Relaxed surfaces of BaCo2Ge2 (I4/mmm)

Miller indices refer to the conventional cell with roughly a = 4.0 Å, c = 11.8 Å. A slab's termination, or an adsorbate's site, needn't be the most stable one. Unless it was free, the lattice is the bulk crystal's, which may come from another functional.

A (103) slab (8 Ba, 16 Co and 16 Ge atoms), relaxed in r2SCAN:
40
Lattice="8.2146 0 0 2.1259 8.5867 0 0 0 25.8134" pbc="T T F"
Ge 4.12 5.097 8.359
Ge 8.227 5.097 8.359
Ge 2.145 8.387 8.544
Ge 6.252 8.387 8.544
Ba 2.062 2.521 8.558
Ba 6.169 2.521 8.558
Co 4.189 7.358 8.614
Co 8.297 7.358 8.614
Co 2.055 6.093 9.274
Co 6.163 6.093 9.274
Co 4.06 4.715 10.67
Co 8.167 4.715 10.67
Ge 4.069 2.473 11.348
Ge 8.176 2.473 11.348
Ge 2.015 5.472 11.506
Ge 6.122 5.472 11.506
Ba 4.108 8.296 11.578
Ba 8.216 8.296 11.578
Co 2.011 3.239 12.177
Co 6.118 3.239 12.177
Co 4.029 1.895 13.636
Co 8.137 1.895 13.636
Ba 4.058 5.425 14.236
Ba 8.166 5.425 14.236
Ge 2.044 8.248 14.307
Ge 6.152 8.248 14.307
Ge 1.972 2.661 14.465
Ge 6.079 2.661 14.465
Co 1.981 0.419 15.143
Co 6.088 0.419 15.143
Co 2.004 7.627 16.54
Co 6.111 7.627 16.54
Co 3.977 6.363 17.199
Co 8.084 6.363 17.199
Ba 3.979 2.613 17.255
Ba 8.086 2.613 17.255
Ge 1.914 5.334 17.27
Ge 6.022 5.334 17.27
Ge 1.921 0.037 17.454
Ge 6.028 0.037 17.454

A (112) slab (6 Ba, 12 Co and 12 Ge atoms), relaxed in r2SCAN:
30
Lattice="5.8426 0 0 0 6.6419 0 0 0 30.4245" pbc="T T F"
Ge 2.922 4.152 8.037
Ba 0.001 2.451 8.376
Co 1.661 5.825 9.021
Co 4.183 5.825 9.02
Ge 2.922 1.157 9.409
Ge 0 5.313 10.555
Co 1.481 0.436 11.201
Co 4.362 0.436 11.201
Ba 2.922 3.769 11.438
Ge 0 2.076 12.054
Ge 2.922 0.121 13.038
Co 1.445 1.724 13.867
Co 4.398 1.724 13.867
Ba 0 5.03 13.936
Ge 2.921 3.313 14.761
Ge 0 1.34 15.664
Ba 2.921 6.266 16.488
Co 1.476 2.93 16.557
Co 4.366 2.93 16.557
Ge 0 4.532 17.386
Ge 2.921 2.578 18.37
Ba 0 0.885 18.987
Co 1.44 4.217 19.224
Co 4.402 4.217 19.224
Ge 2.921 5.983 19.87
Ge 5.842 3.497 21.016
Co 1.26 5.471 21.404
Co 4.581 5.47 21.405
Ba 2.92 2.203 22.048
Ge 5.842 0.502 22.387

A (101) slab (6 Ba, 12 Co and 12 Ge atoms), relaxed in r2SCAN:
30
Lattice="6.6419 0 0 2.5101 7.8217 0 0 0 26.2406" pbc="T T F"
Ge 1.946 1.464 7.778
Ge 3.201 5.375 7.778
Co 2.869 3.34 8.67
Co 4.124 7.251 8.67
Ba 5.3 0.511 9.068
Ba 6.556 4.422 9.068
Co 2.065 1.576 10.183
Co 3.32 5.487 10.183
Ge 3.806 3.157 10.742
Ge 5.061 7.067 10.742
Ge 7.069 2.107 11.776
Ge 8.324 6.018 11.776
Co 2.052 3.744 12.157
Co 3.307 7.655 12.157
Ba 4.132 0.907 13.12
Ba 5.387 4.818 13.12
Co 0.825 1.981 14.084
Co 2.08 5.891 14.084
Ge 2.45 3.618 14.464
Ge 3.705 7.528 14.464
Ge 5.712 2.568 15.499
Ge 6.968 6.479 15.499
Co 6.199 0.238 16.058
Co 7.454 4.148 16.058
Ba 2.963 1.302 17.172
Ba 4.218 5.213 17.172
Co 6.65 2.384 17.57
Co 7.905 6.295 17.57
Ge 6.317 0.349 18.462
Ge 7.572 4.26 18.462

A (213) slab (14 Ba, 28 Co and 28 Ge atoms), relaxed in r2SCAN:
70
Lattice="10.5263 0 0 3.7284 11.4472 0 0 0 26.6859" pbc="T T F"
Co 2.309 0.861 8.184
Ge 3.522 2.862 8.248
Ba 10.327 2.865 8.167
Co 9.436 6.585 8.184
Ba 6.928 8.588 8.167
Ge 10.649 8.585 8.248
Ge 6.949 3.206 8.364
Ge 3.55 8.929 8.364
Co 7.676 5.256 8.985
Co 4.277 10.979 8.985
Co 5.147 3.814 9.598
Co 12.274 9.538 9.598
Ba 5.809 0.216 9.771
Ba 2.41 5.939 9.771
Ge 9.165 0.322 9.979
Ge 5.766 6.045 9.979
Ge 9.542 5.652 10.284
Ge 6.143 11.376 10.284
Co 2.895 2.282 10.429
Co 10.022 8.005 10.429
Co 0.519 0.926 11.273
Co 7.647 6.65 11.273
Ge 1.068 3.157 11.592
Ge 8.195 8.88 11.592
Ge 4.695 2.98 11.721
Ba 8.12 3.035 11.739
Ge 11.822 8.704 11.721
Ba 4.721 8.758 11.739
Co 5.261 5.219 12.102
Co 12.389 10.942 12.102
Co 2.864 3.804 12.935
Co 9.991 9.527 12.935
Ba 3.399 0.24 13.343
Ge 6.824 0.318 13.278
Ge 3.425 6.042 13.278
Ba 10.526 5.964 13.343
Ge 10.5 0.162 13.408
Ge 7.101 5.886 13.408
Co 11.062 2.401 13.75
Co 7.663 8.124 13.75
Co 8.664 0.986 14.584
Co 5.265 6.709 14.584
Ba 5.805 3.17 14.947
Ba 12.933 8.893 14.947
Ge 9.23 3.224 14.965
Ge 5.831 8.948 14.965
Ge 2.331 3.048 15.094
Ge 9.458 8.771 15.094
Co 2.88 5.278 15.413
Co 10.007 11.002 15.413
Co 11.03 3.923 16.257
Co 7.631 9.646 16.257
Ge 4.383 0.552 16.402
Ge 11.511 6.276 16.402
Ge 8.16 0.159 16.707
Ge 4.761 5.883 16.707
Ba 0.989 0.265 16.915
Ba 8.116 5.989 16.915
Co 8.778 2.39 17.088
Co 5.379 8.114 17.088
Co 6.249 0.949 17.701
Co 2.85 6.672 17.701
Ge 6.976 2.999 18.322
Ge 3.577 8.722 18.322
Ge 10.404 3.343 18.438
Ge 7.005 9.066 18.438
Ba 3.598 3.34 18.519
Co 11.616 5.343 18.501
Ba 10.726 9.063 18.519
Co 8.217 11.067 18.501

A (314) slab (10 Ba, 20 Co and 20 Ge atoms, net moment 3.9 μB), relaxed in r2SCAN:
50
Lattice="6.6419 0 0 2.5101 12.7901 0 0 0 27.6777" pbc="T T F"
Ge 6.144 0.265 7.936
Co 7.072 2.367 8.361
Ba 4.106 3.561 8.35
Ge 2.264 6.254 8.93
Ge 7.483 9.113 9.194
Co 8.386 11.204 9.225
Co 7.485 4.544 9.45
Ba 5.42 12.326 9.526
Co 6.234 0.97 10.21
Co 7.368 7.176 10.348
Ge 1.446 2.525 10.422
Ge 5.704 5.552 10.471
Ba 4.147 8.547 10.671
Ge 2.445 11.667 11.341
Co 7.497 9.886 11.408
Co 6.201 3.483 11.483
Ge 4.537 1.853 11.601
Ba 2.898 4.886 12.162
Ge 7.822 7.848 12.507
Co 6.206 6.159 12.67
Ge 5.832 10.889 12.735
Co 7.413 12.605 12.688
Ba 1.621 1.079 13.356
Ge 6.562 4.071 13.708
Co 4.933 2.412 13.837
Co 6.207 8.87 13.84
Ge 4.578 7.211 13.97
Ba 2.877 10.202 14.322
Ge 5.308 0.393 14.943
Co 4.934 5.123 15.008
Co 6.238 11.467 14.989
Ge 3.318 3.434 15.171
Ba 1.601 6.396 15.515
Ge 6.603 9.429 16.077
Co 4.939 7.799 16.195
Co 3.643 1.396 16.269
Ge 4.563 12.405 16.337
Ba 6.993 2.735 17.006
Ge 5.436 5.73 17.206
Co 3.772 4.106 17.33
Ge 3.052 8.757 17.256
Co 4.906 10.312 17.467
Co 3.655 6.738 18.227
Ba 8.23 11.746 18.151
Co 2.754 0.078 18.453
Ge 3.657 2.169 18.484
Ge 2.234 5.028 18.747
Ba 7.034 7.721 19.327
Co 4.068 8.915 19.317
Ge 4.996 11.017 19.742

A (102) slab (14 Ba, 28 Co and 28 Ge atoms), relaxed in r2SCAN:
70
Lattice="8.2146 0 0 0.0963 14.5115 0 0 0 27.2287" pbc="T T F"
Ge 4.076 6.741 7.975
Ge 8.183 6.741 7.975
Ba 2.026 3.864 8.658
Ba 6.133 3.864 8.658
Co 2.02 6.95 8.788
Co 6.127 6.95 8.788
Ge 4.088 1.164 9.099
Ge 8.196 1.164 9.099
Co 2.027 0.134 9.29
Co 6.134 0.134 9.29
Ge 2.053 12.363 9.422
Ge 6.16 12.363 9.422
Ba 4.099 9.755 9.876
Ba 8.207 9.755 9.876
Co 4.097 13.491 10.144
Co 8.204 13.491 10.144
Co 4.056 6.244 10.332
Co 8.163 6.244 10.332
Ge 2.005 7.132 11.037
Ge 6.112 7.132 11.037
Ge 4.058 4.176 11.456
Ge 8.165 4.176 11.456
Co 2.013 12.289 11.747
Co 6.12 12.289 11.747
Ba 1.98 1.477 12.086
Ba 6.087 1.477 12.086
Co 2.003 5.069 12.123
Co 6.11 5.069 12.123
Ge 4.077 13.176 12.436
Ge 8.185 13.176 12.436
Ge 2.028 10.183 12.753
Ge 6.135 10.183 12.753
Co 4.079 11.079 13.426
Co 8.186 11.079 13.426
Ba 4.059 7.537 13.614
Ba 8.166 7.537 13.614
Co 4.04 3.995 13.802
Co 8.147 3.995 13.802
Ge 1.983 4.891 14.476
Ge 6.091 4.891 14.476
Ge 4.041 1.898 14.793
Ge 8.148 1.898 14.793
Co 2.008 10.006 15.106
Co 6.115 10.006 15.106
Ba 2.031 13.598 15.142
Ba 6.138 13.598 15.142
Co 1.998 2.786 15.482
Co 6.105 2.786 15.482
Ge 4.06 10.899 15.773
Ge 8.168 10.899 15.773
Ge 2.006 7.942 16.192
Ge 6.114 7.942 16.192
Co 4.062 8.831 16.897
Co 8.17 8.831 16.897
Co 4.022 1.584 17.085
Co 8.129 1.584 17.085
Ba 4.019 5.32 17.353
Ba 8.126 5.32 17.353
Ge 1.958 2.711 17.807
Ge 6.065 2.711 17.807
Co 1.888 0.43 17.939
Co 5.995 0.43 17.939
Ge 4.03 13.911 18.129
Ge 8.137 13.911 18.129
Co 1.991 8.125 18.44
Co 6.098 8.125 18.44
Ba 1.985 11.21 18.571
Ba 6.092 11.21 18.571
Ge 4.042 8.333 19.253
Ge 8.149 8.333 19.253

A (316) slab (10 Ba, 20 Co and 20 Ge atoms, net moment 5.2 μB), relaxed in r2SCAN:
50
Lattice="8.8459 0 0 1.2176 10.4556 0 0 0 25.7566" pbc="T T F"
Ba 4.667 2.093 7.917
Ge 5.3 5.477 7.996
Ge 5.639 8.854 7.97
Co 7.333 4.587 8.437
Co 3.746 10.206 8.413
Ge 8.203 2.511 8.831
Ge 8.753 6.261 9.018
Ba 8.886 9.594 8.985
Co 6.524 7.039 9.094
Co 1.413 1.585 9.382
Co 9.33 4.187 10.125
Ba 3.02 6.752 10.054
Ge 2.682 3.367 10.181
Co 5.423 9.408 10.213
Ge 3.147 10.095 10.627
Ge 5.485 0.671 11.151
Co 3.282 1.393 11.306
Ba 5.868 4.112 11.263
Co 8.414 6.746 11.257
Ge 6.24 7.548 11.339
Ba 8.584 1.5 12.241
Ge 9.649 8.463 12.22
Co 7.469 9.259 12.34
Co 2.352 3.947 12.396
Ge 9.05 4.834 12.395
Co 5.184 1.227 13.416
Ge 3.604 5.651 13.361
Co 1.455 6.538 13.36
Ge 3.004 2.023 13.537
Ba 4.069 8.986 13.516
Ge 6.413 2.938 14.417
Co 4.239 3.739 14.499
Ba 6.785 6.373 14.494
Co 9.371 9.093 14.451
Ge 7.168 9.814 14.605
Ge 0.66 0.391 15.13
Co 7.23 1.078 15.544
Co 3.323 6.298 15.632
Ge 1.125 7.119 15.575
Ba 0.787 3.733 15.703
Co 2.395 8.901 16.375
Co 6.129 3.447 16.663
Ge 3.9 4.224 16.739
Ba 3.767 0.892 16.771
Ge 4.45 7.975 16.925
Co 0.062 0.279 17.344
Co 5.321 5.899 17.319
Ge 7.014 1.631 17.787
Ge 7.353 5.008 17.761
Ba 7.986 8.392 17.839

A (312) slab (10 Ba, 20 Co and 20 Ge atoms, net moment 5.1 μB), relaxed in r2SCAN with the first 19 atoms held:
50
Lattice="6.6419 0 0 -1.6216 11.9293 0 0 0 29.4105" pbc="T T F"
Ge 4.96 5 12.596
Co 2.066 1.31 12.994
Co 4.576 7.275 12.994
Ba 2.51 10.257 12.994
Ge 1.682 3.584 13.391
Ge -0.427 8.698 13.87
Ba 5.387 2.025 14.267
Co 3.321 5.008 14.267
Co -0.811 10.972 14.267
Ge 2.937 7.282 14.665
Ge 2.45 0.466 15.143
Co 2.066 2.741 15.541
Ba 0 5.723 15.541
Co 4.576 8.705 15.541
Ge 4.192 10.98 15.938
Ge 3.705 4.164 16.417
Co 0.811 0.474 16.814
Co 3.321 6.438 16.814
Ba 1.255 9.421 16.814
Ba 2.778 11.252 8.241
Ge 1.205 0.336 8.63
Ge 3.307 4.205 9.398
Co 2.766 1.939 9.456
Co -0.879 7.911 9.491
Co -1.296 10.297 9.614
Ge 0.882 9.375 10.105
Ba -0.118 2.942 10.286
Co 4.44 5.98 10.512
Co 0.518 11.668 10.67
Ge 4.009 8.361 10.846
Ge 3.785 1.203 11.383
Ba 1.293 6.475 11.645
Co 3.341 3.534 11.687
Co -0.781 9.565 11.811
Ge -1.254 11.844 12.135
Ge 0.315 2.787 17.087
Ge 5.031 7.792 17.653
Co 2.037 4.126 18.11
Co 4.645 10.045 18.059
Ba 4.211 1.076 18.297
Ge 1.593 6.53 18.357
Co 1.249 1.967 19.018
Ge -0.529 11.579 18.985
Co 3.328 7.864 19.179
Ba 5.362 4.845 19.518
Ge 3.186 10.034 19.82
Co 2.313 5.812 20.365
Ge 1.943 3.601 20.48
Ba 0.11 8.769 20.732
Ge 3.708 7.317 21.357

A (314) slab (10 Ba, 20 Co and 20 Ge atoms, net moment 3.4 μB), relaxed in r2SCAN with the first 17 atoms held:
50
Lattice="6.6419 0 0 2.5101 12.7901 0 0 0 27.5298" pbc="T T F"
Ge 7.069 9.288 11.611
Ba 5.387 12.287 12.057
Ge 1.195 2.496 12.503
Co 6.198 0.832 12.651
Co 7.453 7.227 12.651
Ge 5.814 5.562 12.799
Ba 4.132 8.561 13.245
Ge 2.45 11.56 13.691
Co 6.198 3.501 13.839
Co 7.453 9.896 13.839
Ge 4.559 1.836 13.987
Ba 2.877 4.835 14.433
Ge 7.837 7.834 14.879
Co 6.198 6.17 15.027
Co 7.453 12.565 15.027
Ge 5.814 10.9 15.174
Ba 1.622 1.109 15.62
Ge 2.012 7.479 7.967
Co 2.898 9.629 8.304
Ba 6.667 10.932 8.359
Co 2.081 3.225 8.487
Ge 2.313 0.88 8.776
Ge 6.722 4.023 9.286
Co 1.787 5.627 9.273
Co 3.376 11.961 9.337
Ba 5.348 6.968 9.493
Co 0.819 1.932 10.243
Co 2.077 8.322 10.214
Ge 3.905 9.927 10.341
Ge 5.78 0.252 10.423
Ba 4.097 3.165 10.909
Ge 2.47 6.227 11.366
Co 8.721 10.947 11.445
Co 7.445 4.565 11.48
Ge 6.613 4.106 16.075
Co 6.168 8.849 16.207
Co 4.895 2.441 16.26
Ge 4.496 7.143 16.256
Ba 2.863 10.128 16.959
Ge 5.548 0.266 17.204
Co 4.908 5.072 17.319
Co 6.285 11.511 17.338
Ge 3.337 3.485 17.825
Co 3.644 1.213 18.015
Ba 1.635 6.451 18.126
Co 5.248 7.496 18.348
Ge 6.146 9.562 18.465
Ge 4.698 12.397 18.741
Ba 6.785 2.498 19.226
Ge 5.289 5.553 19.528

A (110) slab (8 Ba, 16 Co and 16 Ge atoms), relaxed in r2SCAN:
40
Lattice="5.7744 0 0 0 11.963 0 0 0 27.4851" pbc="T T F"
Ba 2.887 0 7.447
Ge 0 1.297 8.019
Ge 0 10.666 8.019
Co 1.327 2.592 9.481
Co 4.448 2.592 9.481
Co 1.327 9.371 9.481
Co 4.448 9.371 9.481
Ba 2.887 5.982 10.452
Ge 0 4.064 10.729
Ge 0 7.9 10.729
Ge 2.887 1.654 10.896
Ge 2.887 10.309 10.896
Ba 0 0 11.089
Co 1.427 2.948 12.244
Co 4.347 2.948 12.244
Co 1.427 9.015 12.244
Co 4.347 9.015 12.244
Ba 0 5.982 13.585
Ge 2.887 4.064 13.668
Ge 2.887 7.899 13.668
Ge 0 1.917 13.817
Ge 0 10.046 13.817
Ba 2.887 0 13.901
Co 1.46 3.034 15.242
Co 4.314 3.034 15.242
Co 1.46 8.929 15.242
Co 4.314 8.929 15.242
Ba 2.887 5.982 16.396
Ge 0 4.328 16.589
Ge 0 7.636 16.589
Ge 2.887 1.918 16.757
Ge 2.887 10.045 16.757
Ba 0 0 17.034
Co 1.561 3.39 18.005
Co 4.214 3.39 18.005
Co 1.561 8.573 18.005
Co 4.214 8.573 18.005
Ge 2.887 4.685 19.467
Ge 2.887 7.278 19.467
Ba 0 5.982 20.039

A (211) slab (14 Ba, 28 Co and 28 Ge atoms), relaxed in r2SCAN:
70
Lattice="6.6419 0 0 0.8886 16.6591 0 0 0 27.9973" pbc="T T F"
Ge 4.484 5.143 8.075
Ge 1.607 13.472 8.075
Ba 1.267 3.426 8.422
Ba 5.032 11.755 8.422
Co 3.303 0.054 8.508
Co 7.068 8.383 8.508
Ge 4.842 1.791 9.018
Ge 1.965 10.12 9.018
Co 5.883 6.481 9.231
Co 3.006 14.811 9.231
Ge 1.466 0.321 9.836
Ge 5.231 8.651 9.836
Co 4.68 3.896 9.976
Co 1.803 12.225 9.976
Ba 2.528 6.905 10.305
Ba 6.293 15.235 10.305
Co 3.29 1.564 10.762
Co 7.055 9.894 10.762
Ge 6.3 5.187 11.061
Ge 3.424 13.516 11.061
Ge 2.943 3.72 11.533
Ge 6.708 12.049 11.533
Co 5.851 7.411 11.741
Co 2.974 15.74 11.741
Ba 6.621 2.039 12.23
Ba 3.744 10.369 12.23
Co 4.576 4.977 12.629
Co 1.7 13.307 12.629
Ge 3.686 0.401 12.774
Ge 0.809 8.731 12.774
Ge 4.209 7.165 13.356
Ge 1.332 15.495 13.356
Co 3.31 2.575 13.549
Co 7.076 10.905 13.549
Ba 1.255 5.509 13.999
Ba 5.02 13.838 13.999
Co 2.076 0.113 14.448
Co 5.842 8.442 14.448
Ge 4.943 3.852 14.641
Ge 2.066 12.181 14.641
Ge 1.701 2.287 15.223
Ge 5.466 10.616 15.223
Co 4.576 6.04 15.369
Co 1.699 14.369 15.369
Ba 5.408 0.649 15.767
Ba 2.531 8.978 15.767
Co 3.301 3.607 16.256
Co 7.066 11.936 16.256
Ge 6.209 7.297 16.465
Ge 3.332 15.627 16.465
Ge 2.852 5.83 16.936
Ge 6.617 14.16 16.936
Co 2.097 1.123 17.235
Co 5.862 9.453 17.235
Ba 6.624 4.112 17.692
Ba 3.748 12.442 17.692
Co 4.472 7.121 18.021
Co 1.596 15.451 18.021
Ge 3.921 2.366 18.161
Ge 1.045 10.696 18.161
Co 3.269 4.536 18.767
Co 7.035 12.866 18.767
Ge 0.545 0.897 18.98
Ge 4.31 9.227 18.98
Co 2.084 2.634 19.489
Co 5.849 10.963 19.489
Ba 1.243 7.591 19.575
Ba 5.009 15.921 19.575
Ge 4.669 5.875 19.922
Ge 1.792 14.204 19.922

A (310) slab (10 Ba, 20 Co and 20 Ge atoms, net moment 5.8 μB), relaxed in r2SCAN:
50
Lattice="8.8459 0 0 0.7566 8.8135 0 0 0 28.7421" pbc="T T F"
Ge 7.377 3.55 8.25
Ba 1.208 1.099 8.48
Co 0.44 4.872 8.49
Ge 4.151 6.853 8.553
Co 6.478 1.939 9.54
Co 2.22 6.256 9.494
Ba 7.485 7.257 9.612
Ge 4.347 1.145 9.763
Ge 1.941 4.019 10.023
Co 8.458 3.596 10.403
Co 4.089 8.053 10.545
Ba 4.993 4.41 10.949
Ge 7.836 1.364 11.24
Ge 1.853 7.666 11.222
Co 5.549 0.881 11.771
Co 1.373 5.436 11.818
Ge 8.076 4.834 12.397
Ge 5.468 7.608 12.404
Ba 2.072 1.84 12.523
Co 3.265 7.153 13.042
Co 7.407 2.704 13.071
Ge 5.221 2.188 13.688
Ge 2.631 5.004 13.699
Ba 8.68 7.988 13.823
Co 4.5 0.061 14.362
Co 0.436 4.469 14.38
Ba 5.858 5.355 14.919
Ge 3.062 8.339 15.043
Ge 8.56 2.342 15.054
Co 6.375 1.826 15.671
Co 2.427 6.19 15.7
Ba 2.864 2.69 16.219
Ge 9.07 5.735 16.338
Ge 6.462 8.51 16.345
Co 4.319 7.908 16.925
Co 8.233 3.649 16.972
Ge 5.946 3.166 17.502
Ge 3.839 5.677 17.52
Ba 8.788 0.12 17.793
Co 1.603 5.29 18.198
Co 5.324 0.934 18.339
Ge 2.994 0.511 18.719
Ge 0.588 3.385 18.979
Ba 7.053 6.086 19.13
Co 7.303 2.591 19.202
Co 3.472 7.088 19.248
Ge 1.541 6.491 20.189
Ba 3.728 3.431 20.262
Co 5.252 8.472 20.252
Ge 6.404 0.98 20.492

A (312) slab (10 Ba, 20 Co and 20 Ge atoms, net moment 5.4 μB), relaxed in r2SCAN:
50
Lattice="6.6419 0 0 -1.6216 11.9293 0 0 0 28.0564" pbc="T T F"
Ge 0.436 9.542 7.925
Ba -0.049 2.565 8.29
Ge 4.379 7.988 8.672
Co 0.376 11.657 8.696
Co 4.243 5.633 8.767
Ge 3.416 1.514 8.877
Ba 1.233 6.613 9.437
Co -0.954 9.566 9.697
Co 3.421 3.639 9.779
Ge -1.348 11.82 10.14
Ge 5.228 4.875 10.69
Ba 2.463 10.305 10.707
Co 2.007 1.431 10.81
Co 4.664 7.21 10.85
Ge 1.615 3.701 11.264
Ge -0.42 8.671 11.758
Co 3.352 5.053 12.077
Ba 5.351 1.962 12.21
Co -0.803 10.924 12.193
Ge 2.97 7.303 12.474
Ge 2.402 0.494 12.965
Co 2.053 2.772 13.366
Co 4.584 8.676 13.427
Ba 0.026 5.741 13.494
Ge 4.2 10.928 13.822
Ge 3.697 4.216 14.234
Co 3.313 6.467 14.629
Ba 1.23 9.403 14.562
Co 0.823 0.442 14.69
Ge 0.474 2.721 15.092
Ge 4.927 7.84 15.583
Ba 4.167 1.252 15.847
Co 2.058 4.22 15.863
Co 4.544 10.09 15.979
Ge 1.675 6.473 16.298
Ge -0.36 11.443 16.792
Co 0.87 1.783 17.246
Co 3.233 7.934 17.207
Ba 5.434 4.839 17.349
Ge 2.669 10.268 17.366
Ge 2.603 3.323 17.916
Co 4.476 11.505 18.277
Co 2.209 5.577 18.36
Ba 0.022 8.531 18.619
Ge 6.102 1.7 19.179
Co 3.653 9.51 19.289
Co 0.879 3.486 19.36
Ge 3.518 7.155 19.385
Ba 2.926 0.649 19.766
Ge 0.819 5.602 20.132

A (105) slab (12 Ba, 24 Co and 24 Ge atoms, net moment 0.2 μB), relaxed in r2SCAN:
60
Lattice="8.2146 0 0 -1.9332 11.8828 0 0 0 28.2042" pbc="T T F"
Ba 0.023 0.117 7.913
Ge 2.132 2.471 8.352
Ge 6.141 2.461 8.373
Co 2.155 4.637 9.087
Co 6.267 4.632 9.067
Ge 4.222 5.644 9.306
Ge 0.106 5.656 9.328
Co 0.02 3.238 9.463
Co 4.114 3.22 9.472
Ba 2.142 8.327 9.946
Ba 6.251 8.255 10.054
Ge 0.109 10.99 10.335
Ge 4.222 10.992 10.345
Co 2.048 1.463 10.443
Co 6.14 1.457 10.462
Ge -0.006 1.996 11.433
Ge 4.098 1.991 11.445
Co 2.165 11.553 11.369
Co 6.27 11.552 11.382
Ba 2.083 4.719 12.174
Ba 6.189 4.7 12.174
Co 0.068 9.813 12.409
Co 4.175 9.812 12.414
Ge 0.064 7.463 12.581
Ge 4.158 7.46 12.58
Ge 2.121 10.381 13.376
Ge 6.229 10.374 13.384
Co 2.113 8.039 13.559
Co 6.217 8.03 13.56
Ba 2.024 1.238 14.1
Ba 6.142 1.235 14.104
Co 0.016 6.326 14.644
Co 4.12 6.317 14.645
Ge 0.004 3.982 14.82
Ge 4.112 3.975 14.828
Ge 2.075 6.896 15.624
Ge 6.169 6.893 15.623
Co 2.059 4.544 15.79
Co 6.165 4.543 15.795
Ba 4.15 9.637 16.03
Ba 0.044 9.656 16.03
Ge -0.042 0.477 16.772
Ge 4.068 0.482 16.759
Co -0.037 2.804 16.822
Co 4.068 2.803 16.835
Co 2.027 1.016 17.742
Co 6.118 1.01 17.761
Ge 2.011 3.364 17.859
Ge 6.124 3.366 17.869
Ba -0.017 6.101 18.15
Ba 4.091 6.029 18.259
Co 2.119 11.136 18.732
Co 6.213 11.118 18.741
Ge 2.011 8.712 18.898
Ge 6.128 8.7 18.876
Co -0.034 9.724 19.138
Co 4.078 9.719 19.118
Ge 2.025 0.012 19.832
Ge 6.034 0.002 19.852
Ba -0.072 2.356 20.291

A (100) slab (12 Ba, 24 Co and 24 Ge atoms), relaxed in r2SCAN with the first 20 atoms held:
60
Lattice="8.2146 0 0 0 11.963 0 0 0 26.0675" pbc="T T F"
Ba 0.096 0 12.007
Ba 4.204 0 12.007
Co 2.15 2.991 12.007
Co 6.257 2.991 12.007
Ge 0.096 4.114 12.007
Ge 4.204 4.114 12.007
Ge 0.096 7.849 12.007
Ge 4.204 7.849 12.007
Co 2.15 8.972 12.007
Co 6.257 8.972 12.007
Ge 2.174 1.868 14.061
Ge 6.281 1.868 14.061
Co 0.12 2.991 14.061
Co 4.228 2.991 14.061
Ba 2.174 5.982 14.061
Ba 6.281 5.982 14.061
Co 0.12 8.972 14.061
Co 4.228 8.972 14.061
Ge 2.174 10.095 14.061
Ge 6.281 10.095 14.061
Ge 4.033 3.613 7.58
Ge 8.141 3.613 7.58
Ge 4.033 8.35 7.58
Ge 8.141 8.35 7.58
Ba 0.086 0 7.878
Ba 4.194 0 7.878
Co 1.994 3.089 8.299
Co 6.101 3.089 8.299
Co 1.994 8.874 8.299
Co 6.101 8.874 8.299
Ba 2.126 5.982 9.727
Ba 6.234 5.982 9.727
Co 0.095 2.952 9.906
Co 4.202 2.952 9.906
Co 0.095 9.011 9.906
Co 4.202 9.011 9.906
Ge 2.131 1.691 10.079
Ge 6.239 1.691 10.079
Ge 2.131 10.272 10.079
Ge 6.239 10.272 10.079
Ge 0.139 4.291 15.988
Ge 4.246 4.291 15.988
Ge 0.139 7.672 15.988
Ge 4.246 7.672 15.988
Co 2.176 3.029 16.161
Co 6.283 3.029 16.161
Co 2.176 8.934 16.161
Co 6.283 8.934 16.161
Ba 0.144 0 16.341
Ba 4.251 0 16.341
Co 0.277 2.892 17.768
Co 4.384 2.892 17.768
Co 0.277 9.071 17.768
Co 4.384 9.071 17.768
Ba 2.184 5.982 18.189
Ba 6.291 5.982 18.189
Ge 2.344 2.368 18.488
Ge 6.452 2.368 18.488
Ge 2.344 9.595 18.488
Ge 6.452 9.595 18.488

A (110) slab (4 Ba, 8 Co and 8 Ge atoms, net moment 2.8 μB), relaxed in r2SCAN with the first 10 atoms held:
20
Lattice="5.7744 0 0 -2.8872 5.9815 0 0 0 26.0245" pbc="T T F"
Co -1.444 2.991 10.821
Co 1.444 2.991 10.821
Ba 0 0 12.282
Ge 2.887 1.868 12.282
Ge 0 4.114 12.282
Co -1.444 2.991 13.743
Co 1.444 2.991 13.743
Ba 2.887 0 15.203
Ge 0 1.868 15.203
Ge 2.887 4.114 15.203
Co -1.444 2.991 8.136
Co 1.444 2.991 8.136
Ba 2.887 0 9.079
Ge 0 1.713 9.427
Ge 2.887 4.268 9.427
Co -1.444 2.991 16.613
Co 1.444 2.991 16.613
Ge 2.887 2.004 18.057
Ge 0 3.978 18.057
Ba 0 0 18.204

A (310) slab (10 Ba, 20 Co and 20 Ge atoms, net moment 5.8 μB), relaxed in r2SCAN with the first 20 atoms held:
50
Lattice="8.8459 0 0 0.7566 8.8135 0 0 0 28.095" pbc="T T F"
Co 5.432 0.927 11.783
Co 1.388 5.333 11.783
Ba 1.974 1.812 12.43
Ge 8.038 4.843 12.43
Ge 5.513 7.595 12.43
Co 7.362 2.697 13.077
Co 3.317 7.104 13.077
Ge 5.166 2.207 13.724
Ge 2.641 4.959 13.724
Ba 8.705 7.99 13.724
Co 4.49 0.062 14.371
Co 0.445 4.468 14.371
Ge 8.615 2.323 15.018
Ba 5.833 5.354 15.018
Ge 3.051 8.385 15.018
Co 6.42 1.832 15.665
Co 2.375 6.239 15.665
Ba 2.961 2.718 16.312
Ge 9.025 5.749 16.312
Ge 6.5 8.501 16.312
Ge 7.298 3.433 8.236
Ge 4.044 6.978 8.236
Co 4.725 0.006 8.41
Ba 1.088 0.999 8.417
Co 0.41 4.707 8.41
Co 6.295 1.787 9.406
Co 2.319 6.119 9.406
Ba 7.713 7.079 9.826
Ge 4.061 1.541 9.985
Ge 1.883 3.914 9.985
Co 8.372 3.564 10.405
Co 4.267 8.036 10.405
Ba 4.953 4.546 10.968
Ge 7.678 1.38 11.176
Ge 2.031 7.532 11.176
Co 8.275 3.65 16.951
Co 4.344 7.933 16.951
Ge 6.003 3.242 17.48
Ge 3.743 5.703 17.48
Ba 0.133 0.122 17.838
Co 5.348 1.059 18.149
Co 1.513 5.238 18.149
Ge 3.428 0.223 19.047
Ge 0.516 3.396 19.047
Ba 6.848 6.286 19.124
Co 7.233 2.622 19.228
Co 3.231 6.982 19.228
Ge 6.392 0.768 20.189
Ba 3.731 3.425 20.236
Ge 1.312 6.303 20.189
